Relaxed structures: amorphous Ge17Bi16Si15Te52 oxide

A learned potential made each cell by melting and quenching, and DFT then relaxed it at 0 K.

A cell of the glass, with its volume free (Bi6Ge6O67Si5Te18), relaxed in r2SCAN+rVV10:
102
Lattice="11.473 0 0 0 11.473 0 0 0 11.473" pbc="T T T"
Te 10.607 9.502 0.036
Te 11.097 2.516 0.1
O 10.048 4.281 0.08
Si 2.505 9.773 0.214
O 6.191 11.415 0.518
O 0.517 6.156 0.622
O 0.934 9.608 0.614
O 5.07 3.004 0.811
O 9.549 1.714 0.896
O 2.777 4.791 0.934
Te 7.713 7.549 0.884
O 3.272 8.586 0.968
O 3.028 11.098 1.011
O 0.792 1.069 1.193
Si 2.392 1.112 1.152
Te 4.245 6.947 1.178
O 9.647 7.654 1.44
Te 6.475 4.115 1.535
O 5.743 8.077 1.487
O 0.234 3.505 1.753
O 10.068 10.199 1.763
Te 10.896 5.273 1.889
O 7.668 6.069 2.308
O 7.794 8.923 2.318
O 5.154 5.134 2.421
Bi 6.247 10.514 2.447
O 3.056 1.778 2.502
O 7.814 0.531 2.724
Te 9.621 0.923 2.705
O 3.448 6.853 2.944
Ge 9.563 8.721 3.037
Bi 2.798 4.532 3.116
O 9.094 2.831 3.256
O 0.793 5.437 3.322
O 11.334 8.311 3.341
Si 7.781 6.418 3.93
Si 3.14 1.354 4.083
O 9.119 7.298 4.11
Te 1.315 9.208 4.068
O 4.456 0.393 4.297
O 9.193 10.008 4.309
O 1.799 0.485 4.388
O 6.456 7.172 4.402
O 4.201 9.261 4.518
O 7.959 4.941 4.635
O 3.212 2.704 4.933
O 10.499 1.354 5.017
Te 8.942 3.351 5.066
Bi 4.466 7.138 5.051
O 6.596 10.491 5.086
O 1.813 7.833 5.235
O 7.305 2.413 5.308
O 2.527 5.365 5.355
O 0.235 10.123 5.374
Ge 0.397 0.435 5.485
Te 0.71 5.959 5.654
Ge 8.212 9.977 5.757
Te 4.806 10.542 5.755
O 0.599 4.028 6.184
O 7.959 8.444 6.569
O 5.189 8.641 6.902
O 8.669 11.229 6.896
Ge 6.63 2.704 6.962
Bi 2.795 3.672 6.956
O 5.291 3.834 7.049
O 0.985 0.852 7.086
O 5.958 1.093 7.336
O 2.391 9.953 7.364
O 6.646 6.314 7.472
O 1.085 6.443 7.479
O 3.756 5.722 7.735
Te 10.986 3.101 7.832
O 8.007 3.31 7.781
Te 6.611 8.144 8.078
O 10.349 4.864 8.175
O 3.4 0.84 8.338
Te 10.419 7.759 8.283
Bi 2.566 7.781 8.495
Te 1.85 11.206 8.587
O 1.161 3.205 8.687
Te 5.338 5.342 8.69
O 9.481 9.46 8.749
Te 9.596 11.367 8.693
Ge 5.095 0.74 8.826
O 0.448 8.43 9.2
O 5.217 7.218 9.351
O 5.608 10.628 9.389
O 8.002 0.284 9.624
O 9.975 2.612 9.552
O 9.447 6.922 9.624
Bi 8.788 4.561 9.658
O 5.285 2.072 9.917
O 3.67 4.132 10.067
O 2.75 9.883 10.082
O 2.484 6.688 10.394
Ge 6.944 10.704 10.623
O 10.58 11.171 10.56
Si 4.223 2.845 10.916
Te 1.754 5.058 10.874
O 7.828 9.284 11.052
O 2.91 1.959 11.321
O 6.675 5.071 11.44

A cell of the glass, with its volume free (Bi6Ge6O67Si5Te18), relaxed in r2SCAN+rVV10:
102
Lattice="11.7701 0 0 0 11.7701 0 0 0 11.7701" pbc="T T T"
O 9.678 10.461 0.057
O 3.836 5.226 0.158
Bi 2.783 11.768 0.215
O 4.87 10.05 0.787
O 7.323 11.087 0.751
Te 8.93 0.284 0.858
O 8.815 7.718 0.98
O 2.676 2.061 1.248
O 7.928 4.173 1.153
O 10.177 5.367 1.246
O 6.171 6.093 1.171
Ge 8.422 5.88 1.281
Bi 0.22 6.777 1.481
O 0.083 9.575 1.503
Te 10.988 3.504 1.658
Bi 5.702 0.098 1.932
O 7.332 1.592 1.895
Te 4.755 5.396 2.233
O 5.455 3.622 2.332
Ge 7.22 3.256 2.449
O 0.475 4.752 2.35
O 1.796 11.57 2.739
O 0.375 2.235 2.814
O 2.108 6.646 2.792
O 9.649 3.026 2.866
Ge 0.347 10.659 2.926
Te 2.219 2.005 3.042
O 8.263 6.365 3.064
O 2.798 3.975 3.229
Te 7.685 8.17 3.39
O 9.496 8.94 3.367
O 10.698 11.584 3.388
O 6.682 10.821 3.59
O 11.276 6.911 3.687
O 5.618 5.987 3.964
O 7.583 3.563 4.142
Te 1.722 5.335 4.074
O 0.399 9.46 4.261
O 5.654 1.424 4.732
Ge 9.223 3.143 4.722
Te 10.695 8.316 4.74
O 10.879 3.873 4.943
Ge 10.453 0.184 5.134
O 9.215 1.416 5.139
Ge 6.053 11.484 5.077
O 3.288 5.92 5.248
O 7.74 8.179 5.241
Si 4.877 5.491 5.342
O 4.904 3.875 5.392
O 4.459 10.778 5.365
O 1.607 3.044 5.618
O 9.866 10.454 5.882
O 0.099 0.756 5.971
Si 5.291 2.435 5.966
Te 2.342 0.981 6.262
O 8.807 3.781 6.412
O 7.129 11.54 6.423
Te 11.755 3.325 6.559
O 5.528 6.123 6.687
O 4.049 1.792 6.801
Te 3.779 9.646 6.849
O 6.474 2.553 7.069
O 0.434 5.072 7.139
Bi 8.233 10.028 7.253
Te 7.465 6.344 7.356
O 2.652 11.146 7.412
Si 7.822 3.285 7.577
O 1.693 1.851 7.842
Bi 2.152 6.387 7.804
O 5.259 9.774 7.893
O 9.486 6.735 8.226
O 7.355 4.677 8.339
O 2.586 8.592 8.54
O 8.585 2.321 8.629
O 0.435 7.122 8.815
O 6.857 7.294 8.815
O 8.891 11.409 8.772
Te 10.813 5.973 9.325
Si 8.263 0.954 9.449
Te 0.706 1.266 9.443
O 2.95 5.175 9.384
O 6.647 0.794 9.597
Te 5.085 1.876 9.89
O 0.257 2.978 9.887
Si 2.863 9.03 10.071
O 3.56 10.516 10.161
O 2.371 1.285 10.308
O 5.791 3.463 10.526
O 4.208 8.172 10.584
Bi 5.762 5.834 10.687
O 10.464 7.165 10.776
Te 5.479 9.658 10.824
Te 8.491 7.904 10.877
O 8.893 1.207 10.958
Te 2.392 4.354 11.02
O 8.063 6.02 11.084
O 1.669 9.025 11.162
O 1.023 5.534 11.434
O 6.564 8.128 11.414
Te 11.548 9.886 11.389
O 4.823 0.981 11.524
O 0.427 11.641 11.499

A cell of the glass, with its volume free (Bi4Ge6O66Si6Te18), relaxed in r2SCAN+rVV10:
100
Lattice="11.3609 0 0 0 11.3609 0 0 0 11.3609" pbc="T T T"
O 5.598 2.538 0.121
O 5.976 8.472 0.223
Te 2.491 4.074 0.545
O 6.789 11.076 0.815
Te 10.37 0.624 0.906
O 7.818 6.236 0.886
Ge 5.634 6.846 0.913
O 3.82 7.228 0.902
O 2.175 2.277 1.112
Bi 4.618 10.555 1.116
O 8.253 9.122 1.472
O 11.104 10.212 1.536
O 7.406 3.389 1.579
Te 9.501 6.513 1.689
Ge 5.72 2.711 1.92
O 1.651 8.405 1.887
O 4.471 1.314 2.063
O 2.463 11.105 2.139
O 4.569 4.073 2.178
Si 3.097 7.707 2.271
O 8.865 0.463 2.399
O 9.777 4.823 2.407
Ge 7.653 10.538 2.521
O 5.872 6.844 2.68
O 4.048 8.978 2.783
Te 2.666 1.522 2.874
Te 0.889 9.817 2.987
O 5.883 10.492 3.03
O 2.18 4.085 3.15
O 2.877 6.522 3.311
O 8.533 7.031 3.344
O 0.319 0.786 3.38
Te 8.228 3.261 3.367
O 10.744 8.406 3.448
O 6.583 2.175 3.489
Si 7.061 6.387 3.683
O 7.127 4.778 3.764
Te 3.821 4.737 3.934
O 8.147 9.809 4.11
Ge 4.575 9.891 4.311
O 4.051 2.81 4.426
Te 0.606 4.853 4.555
O 4.121 0.257 4.658
O 0.138 3.087 4.865
Te 9.575 8.877 4.862
Te 10.877 1.108 5.04
O 2.947 9.392 5.019
O 6.694 6.93 5.148
O 10.61 10.395 5.282
O 8.53 3.358 5.481
O 5.652 9.243 5.526
O 2.238 4.843 5.6
Te 4.98 1.597 5.732
O 4.066 7.186 5.846
O 1.191 0.699 5.917
Si 5.609 7.71 6.05
O 1.351 7.592 6.061
O 10.956 5.487 6.168
Si 2.836 8.251 6.162
O 8.832 0.88 6.814
O 3.502 2.072 6.806
O 6.555 4.808 6.851
O 5.304 0.118 7.1
Te 7.638 3.186 7.113
Ge 0.411 6.638 7.218
Te 2.042 0.694 7.649
O 5.983 7.5 7.614
O 3.03 8.877 7.638
Bi 2.695 4.283 7.837
O 8.445 9.523 7.758
O 10.665 7.74 8.028
O 1.259 2.234 8.277
O 8.881 3.887 8.307
Ge 5.885 5.613 8.305
Te 8.724 7.605 8.4
O 0.556 10.773 8.373
Te 8.954 11.314 8.377
O 1.325 5.83 8.453
O 4.155 5.843 8.451
Si 5.608 0.126 8.675
O 7.2 0.474 9.005
O 5.751 3.75 9.101
O 7.211 6.146 9.347
O 4.719 1.311 9.381
Bi 4.067 8.33 9.369
O 5.285 10.106 9.438
Te 10.674 3.791 9.772
Si 4.886 2.776 10.071
Te 0.703 9.97 10.11
O 9.024 8.106 10.151
O 3.35 3.396 10.252
O 2.561 9.777 10.305
O 9.83 2.389 10.646
O 9.777 5.218 10.596
Bi 7.555 4.497 10.845
O 0.571 0.301 10.915
Te 7.644 9.636 11.099
O 9.328 10.939 11.086
O 0.801 4.189 11.159
O 5.557 5.433 11.308

A cell of the glass, with its volume free (Bi6Ge6O67Si5Te18), relaxed in r2SCAN+rVV10:
102
Lattice="11.6809 0 0 0 11.6809 0 0 0 11.6809" pbc="T T T"
O 10.932 4.735 0.142
Ge 5.182 3.356 0.519
Te 9.755 10.736 0.541
Ge 7.877 1.739 0.565
O 7.971 11.617 0.694
Te 0.816 3.077 0.937
O 8.865 3.123 1.131
O 9.109 9.218 1.349
O 5.89 4.766 1.371
O 1.162 6.352 1.358
O 3.498 8.119 1.437
O 0.086 10.098 1.426
Bi 5.457 11.336 1.595
O 4.439 2.372 1.768
Te 2.985 6.116 1.763
O 1.921 1.762 1.859
O 10.145 0.297 1.983
O 6.997 1.721 2.306
O 11.403 2.859 2.455
O 2.467 4.142 2.451
O 6.104 9.428 2.522
Si 3.086 2.63 2.618
O 3.596 11.199 2.596
Ge 9.688 3.204 2.652
O 7.153 6.675 2.719
Te 0.129 11.277 2.855
O 9.663 4.924 3.045
Te 6.896 4.871 3.058
O 2.754 6.658 3.536
Bi 8.624 8.518 3.48
Te 5.271 8.088 3.581
O 1.654 9.953 3.74
Ge 7.416 1.455 3.989
O 9.076 2.316 4.018
O 5.23 4.954 4.043
Bi 0.845 7.81 4.035
O 10.647 10.215 4.006
Si 3.156 10.542 3.976
O 3.278 2.279 4.152
O 8.202 11.498 4.221
O 5.615 0.604 4.282
O 10.162 7.08 4.4
O 4.135 9.345 4.542
Si 9.741 5.508 4.589
O 6.71 8.258 4.808
O 8.202 5.392 5.158
O 3.099 11.609 5.243
O 6.772 2.522 5.302
O 10.836 4.669 5.439
Te 4.372 1.383 5.538
Te 1.214 4.486 5.543
Te 9.509 11.073 5.587
O 1.25 6.326 5.743
O 8.907 9.322 5.683
Ge 4.769 5.133 5.783
O 0.912 8.816 5.973
O 3.273 4.339 6.133
O 4.948 6.84 6.114
Te 6.362 10.506 6.221
Te 7.808 3.591 6.726
O 6.098 4.513 6.849
O 7.931 11.512 6.825
O 5.152 0.031 7.044
O 11.677 1.627 7.027
Bi 6.917 7.227 6.994
Te 11.541 8.076 7.349
O 0.917 4.126 7.414
Bi 1.094 11.399 7.45
O 6.268 9.234 7.571
O 11.001 9.774 7.842
O 2.889 1.232 7.919
Si 11.647 2.881 8.015
O 7.242 2.462 8.231
O 8.213 5.138 8.172
O 10.168 3.373 8.412
O 3.369 6.017 8.379
Te 3.295 7.867 8.477
O 1.331 7.902 8.604
O 2.92 10.39 8.773
O 5.852 7.124 8.937
Te 8.286 0.933 9.012
Te 3.881 0.249 9.211
Bi 2.863 4.133 9.221
O 0.348 0.028 9.424
O 0.83 2.636 9.419
O 10.681 5.912 9.427
O 6.867 11.672 9.58
Te 9.264 4.682 9.707
Si 0.998 1.204 10.266
O 3.322 7.881 10.377
O 1.631 5.302 10.509
Te 6.331 6.251 10.523
O 8.185 6.455 10.514
O 2.599 1.015 10.568
O 8.806 1.801 10.653
O 4.061 4.029 11.074
Te 0.145 6.235 11.155
O 6.358 2.31 11.471
O 4.578 10.318 11.515
O 0.163 1.521 11.646
O 5.891 7.74 11.618
Ge 4.322 8.626 11.649

A cell of the glass, with its volume free (Bi6Ge6O67Si5Te18), relaxed in r2SCAN+rVV10:
102
Lattice="11.521 0 0 0 11.521 0 0 0 11.521" pbc="T T T"
O 10.128 5.042 0.084
O 7.307 0.811 0.356
O 4.594 0.326 0.481
O 3.512 2.698 0.493
O 0.059 7.234 0.634
O 2.851 5.389 0.691
Te 6.249 10.902 0.72
O 10.602 0.233 0.827
O 8.893 7.557 0.985
O 5.609 5.044 1.12
Te 1.941 3.711 1.169
Te 7.468 6.066 1.294
O 1.579 1.49 1.476
Te 10.534 8.527 1.575
Te 2.745 9.436 1.707
O 6.23 7.493 1.83
Ge 0.023 1.005 2.103
O 5.929 2.495 2.214
O 1.035 8.961 2.32
O 10.787 2.568 2.445
O 3.638 7.981 2.446
Bi 4.075 1.484 2.577
O 8.118 9.995 2.623
O 5.681 11.25 2.824
O 2.755 3.599 2.856
Te 7.635 2.692 3.102
O 10.322 7.698 3.247
O 10.923 5.07 3.258
O 11.449 11.484 3.503
Te 5.352 7.23 3.571
O 2.674 10.812 3.63
Si 10.755 3.504 3.796
O 7.803 1.031 3.938
O 7.23 6.513 3.931
Te 7.087 10.616 3.979
Si 10.64 6.402 4.149
O 5.664 8.918 4.251
O 9.339 3.285 4.531
O 6.677 3.578 4.517
Te 1.166 10.499 4.681
O 4.141 2.535 4.824
O 0.445 3.264 4.849
O 0.498 6.758 4.969
Bi 2.363 4.164 5.143
O 9.413 6.109 5.139
Si 5.5 3.081 5.511
Si 7.812 6.601 5.476
O 1.245 0.482 5.835
O 3.246 7.226 5.866
O 8.237 8.181 5.853
O 6.133 6.812 6.126
O 2.742 9.955 6.325
O 5.093 4.373 6.424
O 6.06 1.86 6.456
O 7.821 5.319 6.728
Te 0.988 7.276 6.753
Te 4.046 8.647 6.787
Bi 3.26 0.864 6.881
O 2.419 3.016 6.973
Bi 9.876 4.081 6.969
O 1.035 5.391 7.065
O 6.72 10.237 7.251
O 8.871 2.215 7.384
O 10.739 7.632 7.361
Ge 7.759 8.819 7.382
Te 6.105 5.549 7.623
Ge 7.193 2.176 7.783
Te 11.463 0.594 7.952
O 0.109 10.204 8.03
O 0.039 3.145 8.27
O 4.29 10.957 8.338
O 9.045 9.493 8.372
O 1.764 0.741 8.495
O 7.096 7.638 8.517
O 3.313 8.055 8.509
O 6.62 3.612 8.633
Te 1.641 4.075 8.667
Ge 5.971 10.961 8.704
Ge 10.667 8.803 8.844
O 6.833 0.964 8.999
O 9.266 4.586 9.057
O 4.079 2.05 9.374
O 0.8 8.183 9.492
O 10.908 0.693 9.793
O 9.897 7.323 9.784
Te 2.272 9.362 9.764
O 0.713 5.426 9.882
O 4.655 4.766 10.13
O 6.189 10.086 10.197
O 1.552 2.802 10.382
Bi 7.965 8.392 10.437
O 10.271 9.735 10.545
Te 2.824 1.361 10.561
Te 9.538 3.546 10.575
Ge 11.029 6.329 10.728
Bi 5.847 2.926 10.782
O 7.025 6.49 11.025
Si 11.105 11.066 10.96
O 1.118 10.563 11.127
O 7.87 3.743 11.381
O 2.838 8.485 11.352
Te 4.478 6.054 11.456

A cell of the glass, with its volume free (Bi6Ge5O65Si5Te18), relaxed in r2SCAN+rVV10:
99
Lattice="11.3788 0 0 0 11.3788 0 0 0 11.3788" pbc="T T T"
Bi 5.261 5.715 0.349
Bi 9.812 1.987 0.362
O 3.317 2.598 0.563
O 0.369 7.174 0.583
O 0.138 9.925 0.687
Ge 5.016 2.142 0.951
O 9.519 4.139 1.129
Te 1.734 9.059 1.128
O 7.735 1.792 1.241
O 8.569 6.74 1.156
O 2.813 5.964 1.34
Te 9.444 9.399 1.351
O 7.4 9.603 1.561
O 2.532 10.759 1.575
O 0.553 2.695 1.747
O 5.127 0.609 1.761
O 9.484 11.205 1.832
Ge 2.254 2.535 1.984
O 5.497 3.485 2.02
O 4.686 9.59 2.076
O 6.209 7.369 2.232
Si 6.14 9.017 2.393
Si 7.675 6.646 2.521
Si 3.903 11.089 2.46
O 7.358 5.103 2.82
Te 7.999 0.99 2.934
O 2.989 1.281 2.95
Si 2.506 5.509 2.914
O 9.771 1.882 3.025
O 2.714 3.912 3
O 1.484 8.648 2.975
Si 6.443 3.859 3.309
O 0.982 5.863 3.282
O 8.417 7.504 3.638
Te 10.936 3.256 3.723
O 7.37 2.664 3.85
O 3.62 6.18 3.881
Te 0.026 7.541 3.902
O 6.413 9.379 4.011
O 4.043 10.95 4.096
O 0.837 2.188 4.521
O 5.624 4.345 4.613
O 10.636 9.299 4.852
O 8.788 11.305 4.959
Bi 2.885 1.459 5.226
Ge 4.267 5.252 5.224
Te 10.707 11.15 5.18
O 10.204 6.253 5.308
Ge 5.29 10.313 5.264
O 9.907 3.114 5.437
Te 7.819 8.46 5.425
O 5.896 0.608 5.509
O 6.506 7.073 5.491
O 1.055 7.441 5.513
O 1.638 10.921 5.57
O 3.231 3.933 5.779
O 4.101 9.058 5.816
Te 8.529 4.248 6.162
O 6.625 9.697 6.419
O 0.972 4.801 6.458
O 4.412 6.178 6.694
Te 2.514 9.704 6.75
Bi 7.543 0.482 6.87
Te 11.265 6.304 6.86
O 7.889 2.808 7.15
O 3.755 11.194 7.051
O 10.477 11.206 7.072
Ge 6.067 6.738 7.226
O 1.987 2.294 7.457
O 9.731 4.947 7.516
O 7.858 7.53 7.47
Te 2.491 4.093 7.631
O 6.646 5.123 7.737
O 4.558 2.923 8.032
O 10.099 8.574 8.512
Te 10.808 2.912 8.608
O 5.605 7.822 8.563
O 1.786 10.561 8.609
O 6.017 0.626 8.657
O 7.679 10.047 8.874
Bi 3.7 0.735 8.981
Te 6.046 3.656 8.954
O 0.774 4.145 9.084
Bi 11.084 10.692 9.125
Te 8.409 8.327 9.233
Te 4.04 8.334 9.539
O 0.013 1.514 9.761
O 8.502 1.039 9.944
O 4.8 4.807 9.855
O 4.475 10.125 9.882
O 9.623 3.541 9.996
O 2.343 6.51 10.034
Te 6.946 0.07 10.247
O 5.675 1.947 10.745
O 7.272 5.062 10.868
O 9.138 9.594 10.909
O 4.889 7.731 11.09
Te 9.105 5.364 11.181
Te 1.348 5.717 11.345
